Relaxed surfaces of Pt11ZnSn12Te12 (P1)

Miller indices refer to the conventional cell with roughly a = 9.2 Å, b = 9.2 Å, c = 11.3 Å, alpha = 89.7°, beta = 90.2°, gamma = 120.2°. A slab's termination, or an adsorbate's site, needn't be the most stable one. Unless it was free, the lattice is the bulk crystal's, which may come from another functional.

A (-111) slab (22 Pt, 24 Sn, 24 Te and 2 Zn atoms), relaxed in RPBE with the first 36 atoms held:
72
Lattice="9.4164 0 0 -4.723 14.1337 0 0 0 25.987" pbc="T T F"
Sn 2.353 1.144 10.461
Sn 5.861 2.348 10.466
Sn 7.065 5.842 10.469
Sn 2.347 10.577 10.459
Sn -3.579 11.786 10.462
Sn 1.074 7.043 10.574
Pt 4.701 0.032 11.285
Pt -0.026 4.704 11.323
Pt 4.744 4.691 11.326
Pt 0.015 9.419 11.305
Pt 4.686 9.457 11.313
Pt -4.705 14.129 11.293
Te -2.363 8.255 12.149
Te -1.14 11.791 12.103
Te 2.346 12.97 12.147
Te 8.239 2.338 12.161
Te 2.354 3.535 12.159
Te 3.546 7.065 12.157
Te 1.187 0.05 13.826
Te 4.682 10.61 13.841
Te 4.705 1.19 13.856
Te 5.902 4.692 13.865
Te -0.009 5.9 13.862
Te 1.178 9.432 13.856
Zn -2.347 11.799 14.643
Pt 7.089 2.331 14.711
Pt 2.341 2.394 14.711
Pt 2.375 7.059 14.711
Pt 7.045 7.077 14.711
Pt 2.358 11.796 14.711
Sn -0.004 3.494 15.546
Sn 3.496 4.718 15.546
Sn 4.706 8.207 15.549
Sn 3.512 14.131 15.546
Sn -1.171 9.334 15.613
Sn 0.103 12.963 15.592
Te 6.244 4.917 7.129
Te 0.2 6.156 7.109
Te 1.38 9.769 7.056
Te 1.46 0.194 7.161
Te 4.914 1.478 7.157
Te 4.88 10.905 7.167
Pt 2.545 2.471 8.136
Zn 2.393 7.429 8.068
Pt 2.53 11.936 8.144
Pt -2.246 11.978 8.148
Pt 7.195 2.569 8.152
Pt -2.12 7.183 8.156
Sn 8.371 0.174 8.773
Sn 0.172 3.676 8.779
Sn 3.821 4.739 8.789
Sn 4.988 8.438 8.795
Sn -1.028 9.595 8.765
Sn 0.138 13.11 8.759
Sn 6.049 2.543 17.241
Sn 7.264 6.036 17.241
Sn 2.567 1.356 17.254
Sn 1.351 7.253 17.257
Sn 2.558 10.736 17.255
Sn -3.409 11.986 17.535
Pt 0.243 4.866 17.839
Pt 4.873 4.935 17.837
Pt 4.958 0.171 17.889
Pt 0.174 0.253 17.869
Pt 0.173 9.64 17.884
Pt 4.971 9.556 17.857
Te -0.841 2.593 18.81
Te 2.595 3.874 18.826
Te 3.883 7.297 18.813
Te 2.6 13.267 18.827
Te -2.098 8.523 18.865
Te -0.813 11.998 18.871

A (-111) slab (22 Pt, 24 Sn, 24 Te and 2 Zn atoms), relaxed in RPBE with the first 36 atoms held:
72
Lattice="9.4164 0 0 -4.723 14.1337 0 0 0 25.987" pbc="T T F"
Te 1.38 9.769 5.806
Te 1.46 0.194 5.911
Te 4.914 1.478 5.907
Te 6.244 4.917 5.879
Te 0.2 6.156 5.859
Te 4.88 10.905 5.917
Zn 2.393 7.429 6.818
Pt 2.545 2.471 6.886
Pt 7.195 2.569 6.902
Pt -2.12 7.183 6.906
Pt 2.53 11.936 6.894
Pt -2.246 11.978 6.898
Sn 8.371 0.174 7.523
Sn 0.172 3.676 7.529
Sn 3.821 4.739 7.539
Sn 4.988 8.438 7.545
Sn -1.028 9.595 7.515
Sn 0.138 13.11 7.509
Sn 2.353 1.144 9.211
Sn 5.861 2.348 9.216
Sn 7.065 5.842 9.219
Sn 2.347 10.577 9.209
Sn -3.579 11.786 9.212
Sn 1.074 7.043 9.324
Pt 4.701 0.032 10.035
Pt -4.705 14.129 10.043
Pt -0.026 4.704 10.073
Pt 4.744 4.691 10.076
Pt 0.015 9.419 10.055
Pt 4.686 9.457 10.063
Te 8.239 2.338 10.911
Te 2.354 3.535 10.909
Te 3.546 7.065 10.907
Te -2.363 8.255 10.899
Te -1.14 11.791 10.853
Te 2.346 12.97 10.897
Te 1.162 0.032 12.614
Te 4.696 1.153 12.629
Te 5.871 4.666 12.624
Te -0.018 5.867 12.642
Te 1.131 9.403 12.633
Te 4.665 10.556 12.599
Zn -2.388 11.779 13.351
Pt 2.353 2.347 13.482
Pt 7.051 2.335 13.464
Pt 7.063 7.021 13.46
Pt 2.337 7.06 13.477
Pt 2.358 11.747 13.465
Sn 4.693 8.083 14.241
Sn -0.026 3.393 14.267
Sn 3.402 4.684 14.267
Sn 0.032 12.84 14.319
Sn 3.408 14.095 14.255
Sn -1.312 9.323 14.379
Sn 2.541 1.295 16.015
Sn 5.997 2.502 15.988
Sn 7.242 5.969 15.986
Sn 1.3 7.218 16.015
Sn 2.531 10.667 15.991
Sn -3.469 11.94 16.273
Pt 4.926 0.11 16.608
Pt 0.128 0.207 16.581
Pt 0.219 4.807 16.563
Pt 4.831 4.893 16.556
Pt 4.945 9.493 16.56
Pt 0.132 9.599 16.616
Te 8.544 2.543 17.531
Te 3.852 7.253 17.534
Te 2.566 13.215 17.542
Te 2.567 3.828 17.558
Te -2.132 8.47 17.595
Te -0.859 11.954 17.592

A (-111) slab (22 Pt, 24 Sn, 24 Te and 2 Zn atoms), relaxed in RPBE with the first 36 atoms held:
72
Lattice="9.4164 0 0 -4.723 14.1337 0 0 0 25.987" pbc="T T F"
Te -0.841 2.593 5.927
Te 2.595 3.874 5.911
Te 3.883 7.297 5.924
Te -2.098 8.523 5.872
Te -0.813 11.998 5.866
Te 2.6 13.267 5.91
Pt 4.958 0.171 6.848
Pt 0.174 0.253 6.868
Pt 0.243 4.866 6.898
Pt 4.873 4.935 6.9
Pt 0.173 9.64 6.853
Pt 4.971 9.556 6.88
Sn -3.409 11.986 7.202
Sn 2.567 1.356 7.483
Sn 6.049 2.543 7.496
Sn 7.264 6.036 7.496
Sn 1.351 7.253 7.48
Sn 2.558 10.736 7.482
Sn -1.171 9.334 9.124
Sn 0.103 12.963 9.145
Sn -0.004 3.494 9.191
Sn 3.496 4.718 9.191
Sn 4.706 8.207 9.188
Sn 3.512 14.131 9.191
Pt 7.089 2.331 10.026
Pt 2.341 2.394 10.026
Pt 2.375 7.059 10.026
Pt 7.045 7.077 10.026
Pt 2.358 11.796 10.026
Zn -2.347 11.799 10.094
Te 1.187 0.05 10.911
Te 4.705 1.19 10.881
Te 5.902 4.692 10.872
Te -0.009 5.9 10.875
Te 1.178 9.432 10.881
Te 4.682 10.61 10.896
Te 8.237 2.353 12.595
Te 2.356 3.555 12.604
Te 3.539 7.07 12.587
Te -2.368 8.265 12.597
Te -1.153 11.803 12.644
Te 2.329 12.975 12.601
Pt 9.402 0.025 13.445
Pt -0.002 4.706 13.424
Pt 4.721 4.729 13.437
Pt -0.014 9.443 13.44
Pt 4.71 0.018 13.461
Pt 4.691 9.419 13.457
Sn 2.333 1.089 14.233
Sn 5.798 2.338 14.216
Sn 7.066 5.793 14.215
Sn 1.027 7.052 14.166
Sn 2.32 10.526 14.234
Sn -3.659 11.785 14.214
Sn 8.328 0.164 15.96
Sn 0.158 3.646 15.958
Sn 3.793 4.736 15.967
Sn 4.981 8.397 15.958
Sn -1.063 9.585 15.973
Sn 0.119 13.078 15.979
Pt 7.16 2.556 16.547
Pt -2.286 11.965 16.545
Pt 2.531 2.443 16.569
Pt -2.123 7.15 16.554
Pt 2.51 11.905 16.562
Zn 2.38 7.405 16.667
Te 1.436 0.178 17.538
Te 4.86 10.889 17.54
Te 4.895 1.46 17.552
Te 6.236 4.899 17.588
Te 0.192 6.132 17.617
Te 1.363 9.747 17.66

A (-111) slab with O added as an adsorbate (1 O, 22 Pt, 24 Sn, 24 Te and 2 Zn atoms), relaxed in RPBE with the first 36 atoms held:
73
Lattice="9.4164 0 0 4.6934 14.1337 0 0 0 25.987" pbc="T T F"
Te 8.576 2.593 5.927
Te 2.595 3.874 5.911
Te 3.883 7.297 5.924
Te 7.319 8.523 5.872
Te 8.603 11.998 5.866
Te 12.016 13.267 5.91
Pt 4.958 0.171 6.848
Pt 0.174 0.253 6.868
Pt 4.873 4.935 6.9
Pt 9.659 4.866 6.898
Pt 4.971 9.556 6.88
Pt 9.589 9.64 6.853
Sn 6.008 11.986 7.202
Sn 2.567 1.356 7.483
Sn 6.049 2.543 7.496
Sn 7.264 6.036 7.496
Sn 10.767 7.253 7.48
Sn 11.974 10.736 7.482
Sn 8.246 9.334 9.124
Sn 9.519 12.963 9.145
Sn 9.412 3.494 9.191
Sn 3.496 4.718 9.191
Sn 4.706 8.207 9.188
Sn 12.929 14.131 9.191
Pt 7.089 2.331 10.026
Pt 2.341 2.394 10.026
Pt 2.375 7.059 10.026
Pt 7.045 7.077 10.026
Pt 11.775 11.796 10.026
Zn 7.07 11.799 10.094
Te 1.187 0.05 10.911
Te 4.705 1.19 10.881
Te 5.902 4.692 10.872
Te 9.407 5.9 10.875
Te 10.594 9.432 10.881
Te 4.682 10.61 10.896
Te 8.226 2.351 12.601
Te 2.343 3.539 12.602
Te 3.52 7.061 12.596
Te 7.052 8.274 12.591
Te 11.733 12.984 12.584
Te 8.261 11.798 12.653
Pt 9.39 0.025 13.441
Pt 4.713 4.714 13.42
Pt 9.398 4.682 13.447
Pt 4.68 9.424 13.431
Pt 4.69 0.012 13.461
Pt 9.405 9.459 13.492
Sn 10.384 7.054 14.069
Sn 2.318 1.088 14.245
Sn 5.784 2.329 14.205
Sn 7.043 5.789 14.222
Sn 5.748 11.786 14.195
Sn 11.749 10.572 14.253
Sn 8.274 0.135 15.937
Sn 3.805 4.761 15.947
Sn 5.025 8.36 15.874
Sn 9.523 3.632 15.985
Sn 8.302 9.574 16.029
Sn 9.452 13.065 15.982
O 3.427 6.95 16.235
Pt 2.481 2.468 16.585
Pt 7.107 2.527 16.55
Pt 7.263 7.112 16.591
Pt 7.035 11.939 16.555
Pt 11.844 11.911 16.606
Zn 11.316 7.649 17.187
Te 1.382 0.176 17.532
Te 4.757 10.823 17.546
Te 4.84 1.436 17.554
Te 6.159 4.857 17.607
Te 9.424 6.005 17.818
Te 10.501 10.001 17.95

A (-111) slab (22 Pt, 24 Sn, 24 Te and 2 Zn atoms), relaxed in RPBE with the first 36 atoms held:
72
Lattice="9.4164 0 0 4.6934 14.1337 0 0 0 25.987" pbc="T T F"
Te 8.576 2.593 5.927
Te 2.595 3.874 5.911
Te 3.883 7.297 5.924
Te 7.319 8.523 5.872
Te 8.603 11.998 5.866
Te 12.016 13.267 5.91
Pt 4.958 0.171 6.848
Pt 0.174 0.253 6.868
Pt 4.873 4.935 6.9
Pt 9.659 4.866 6.898
Pt 4.971 9.556 6.88
Pt 9.589 9.64 6.853
Sn 6.008 11.986 7.202
Sn 2.567 1.356 7.483
Sn 6.049 2.543 7.496
Sn 7.264 6.036 7.496
Sn 10.767 7.253 7.48
Sn 11.974 10.736 7.482
Sn 8.246 9.334 9.124
Sn 9.519 12.963 9.145
Sn 9.412 3.494 9.191
Sn 3.496 4.718 9.191
Sn 4.706 8.207 9.188
Sn 12.929 14.131 9.191
Pt 7.089 2.331 10.026
Pt 2.341 2.394 10.026
Pt 2.375 7.059 10.026
Pt 7.045 7.077 10.026
Pt 11.775 11.796 10.026
Zn 7.07 11.799 10.094
Te 1.187 0.05 10.911
Te 4.705 1.19 10.881
Te 5.902 4.692 10.872
Te 9.407 5.9 10.875
Te 10.594 9.432 10.881
Te 4.682 10.61 10.896
Te 8.234 2.357 12.596
Te 2.356 3.552 12.605
Te 3.535 7.071 12.583
Te 7.048 8.263 12.594
Te 8.262 11.806 12.645
Te 11.745 12.974 12.599
Pt 9.403 0.026 13.445
Pt 4.72 4.728 13.438
Pt 9.415 4.709 13.421
Pt 9.402 9.444 13.441
Pt 4.71 0.019 13.46
Pt 4.692 9.42 13.452
Sn 2.334 1.087 14.241
Sn 5.799 2.337 14.217
Sn 7.065 5.795 14.215
Sn 10.444 7.053 14.169
Sn 11.739 10.528 14.235
Sn 5.757 11.784 14.214
Sn 8.323 0.168 15.958
Sn 9.572 3.653 15.957
Sn 3.799 4.729 15.969
Sn 4.965 8.398 15.956
Sn 8.346 9.593 15.971
Sn 9.53 13.084 15.982
Pt 7.156 2.567 16.548
Pt 7.125 11.972 16.544
Pt 2.525 2.449 16.575
Pt 7.284 7.159 16.552
Pt 11.921 11.911 16.563
Zn 11.792 7.424 16.67
Te 1.426 0.182 17.543
Te 4.855 10.89 17.537
Te 4.891 1.47 17.552
Te 6.235 4.908 17.598
Te 9.605 6.141 17.606
Te 10.765 9.762 17.665

A (-111) slab with CO added as an adsorbate (1 C, 1 O, 22 Pt, 24 Sn, 24 Te and 2 Zn atoms), relaxed in RPBE with the first 36 atoms held:
74
Lattice="9.4164 0 0 4.6934 14.1337 0 0 0 25.987" pbc="T T F"
Te 10.796 9.769 5.806
Te 1.46 0.194 5.911
Te 4.914 1.478 5.907
Te 6.244 4.917 5.879
Te 9.616 6.156 5.859
Te 4.88 10.905 5.917
Zn 11.81 7.429 6.818
Pt 2.545 2.471 6.886
Pt 7.195 2.569 6.902
Pt 7.296 7.183 6.906
Pt 11.946 11.936 6.894
Pt 7.17 11.978 6.898
Sn 8.371 0.174 7.523
Sn 9.588 3.676 7.529
Sn 3.821 4.739 7.539
Sn 4.988 8.438 7.545
Sn 8.389 9.595 7.515
Sn 9.554 13.11 7.509
Sn 2.353 1.144 9.211
Sn 5.861 2.348 9.216
Sn 7.065 5.842 9.219
Sn 11.763 10.577 9.209
Sn 5.837 11.786 9.212
Sn 10.49 7.043 9.324
Pt 4.701 0.032 10.035
Pt 4.711 14.129 10.043
Pt 4.744 4.691 10.076
Pt 9.39 4.704 10.073
Pt 9.432 9.419 10.055
Pt 4.686 9.457 10.063
Te 8.239 2.338 10.911
Te 2.354 3.535 10.909
Te 3.546 7.065 10.907
Te 7.053 8.255 10.899
Te 8.277 11.791 10.853
Te 11.762 12.97 10.897
Te 1.18 0.031 12.592
Te 4.697 1.133 12.631
Te 5.881 4.659 12.607
Te 9.403 5.879 12.628
Te 10.564 9.415 12.622
Te 4.688 10.592 12.619
Pt 7.053 2.316 13.45
Pt 7.066 7.022 13.449
Zn 7.144 11.848 13.406
Pt 2.364 2.349 13.469
Pt 2.347 7.061 13.465
Pt 11.771 11.754 13.476
Sn 9.391 3.408 14.236
Sn 3.417 4.689 14.244
Sn 4.704 8.094 14.215
Sn 12.87 14.089 14.245
Sn 8.131 9.317 14.362
Sn 9.543 12.963 14.495
Sn 2.482 1.339 16.011
Sn 6.02 2.512 15.96
Sn 7.228 5.968 15.969
Sn 10.721 7.196 15.997
Sn 11.956 10.616 15.972
Sn 5.998 11.911 16.255
Pt 9.609 4.793 16.547
Pt 4.819 4.878 16.547
Pt 4.96 9.466 16.544
Pt 0.132 0.168 16.592
Pt 9.556 9.565 16.614
Pt 4.874 0.162 16.906
Te 8.536 2.518 17.523
Te 3.853 7.235 17.527
Te 2.532 3.855 17.554
Te 7.286 8.443 17.598
Te 12.06 13.1 17.571
Te 8.521 11.827 17.727
C 4.679 0.917 18.673
O 4.589 1.306 19.756

A (-111) slab with CO added as an adsorbate (1 C, 1 O, 22 Pt, 24 Sn, 24 Te and 2 Zn atoms), relaxed in RPBE with the first 36 atoms held:
74
Lattice="9.4164 0 0 4.6934 14.1337 0 0 0 25.987" pbc="T T F"
Te 8.576 2.593 5.927
Te 2.595 3.874 5.911
Te 3.883 7.297 5.924
Te 7.319 8.523 5.872
Te 8.603 11.998 5.866
Te 12.016 13.267 5.91
Pt 4.958 0.171 6.848
Pt 0.174 0.253 6.868
Pt 4.873 4.935 6.9
Pt 9.659 4.866 6.898
Pt 4.971 9.556 6.88
Pt 9.589 9.64 6.853
Sn 6.008 11.986 7.202
Sn 2.567 1.356 7.483
Sn 6.049 2.543 7.496
Sn 7.264 6.036 7.496
Sn 10.767 7.253 7.48
Sn 11.974 10.736 7.482
Sn 8.246 9.334 9.124
Sn 9.519 12.963 9.145
Sn 9.412 3.494 9.191
Sn 3.496 4.718 9.191
Sn 4.706 8.207 9.188
Sn 12.929 14.131 9.191
Pt 7.089 2.331 10.026
Pt 2.341 2.394 10.026
Pt 2.375 7.059 10.026
Pt 7.045 7.077 10.026
Pt 11.775 11.796 10.026
Zn 7.07 11.799 10.094
Te 1.187 0.05 10.911
Te 4.705 1.19 10.881
Te 5.902 4.692 10.872
Te 9.407 5.9 10.875
Te 10.594 9.432 10.881
Te 4.682 10.61 10.896
Te 8.237 2.353 12.587
Te 2.353 3.565 12.593
Te 3.538 7.077 12.576
Te 7.066 8.28 12.606
Te 8.278 11.795 12.65
Te 11.746 12.947 12.6
Pt 9.398 0.009 13.426
Pt 4.718 4.729 13.425
Pt 9.408 4.715 13.413
Pt 4.717 0.016 13.453
Pt 4.674 9.429 13.452
Pt 9.46 9.457 13.462
Sn 2.328 1.1 14.205
Sn 5.795 2.343 14.194
Sn 7.066 5.798 14.19
Sn 10.47 7.055 14.162
Sn 5.769 11.773 14.199
Sn 11.767 10.605 14.39
Sn 8.334 0.181 15.922
Sn 9.536 3.654 15.944
Sn 3.775 4.731 15.95
Sn 4.966 8.335 15.91
Sn 8.368 9.546 15.97
Sn 9.463 13.116 15.98
Pt 2.482 2.446 16.549
Pt 7.128 2.542 16.538
Pt 7.282 7.116 16.545
Pt 7.118 11.924 16.55
Zn 11.757 7.366 16.653
Pt 11.854 11.95 16.836
Te 1.412 0.16 17.519
Te 4.834 1.494 17.54
Te 4.918 10.76 17.546
Te 6.214 4.875 17.589
Te 9.572 6.087 17.654
Te 10.697 9.607 17.776
C 11.733 12.755 18.586
O 11.676 13.163 19.664
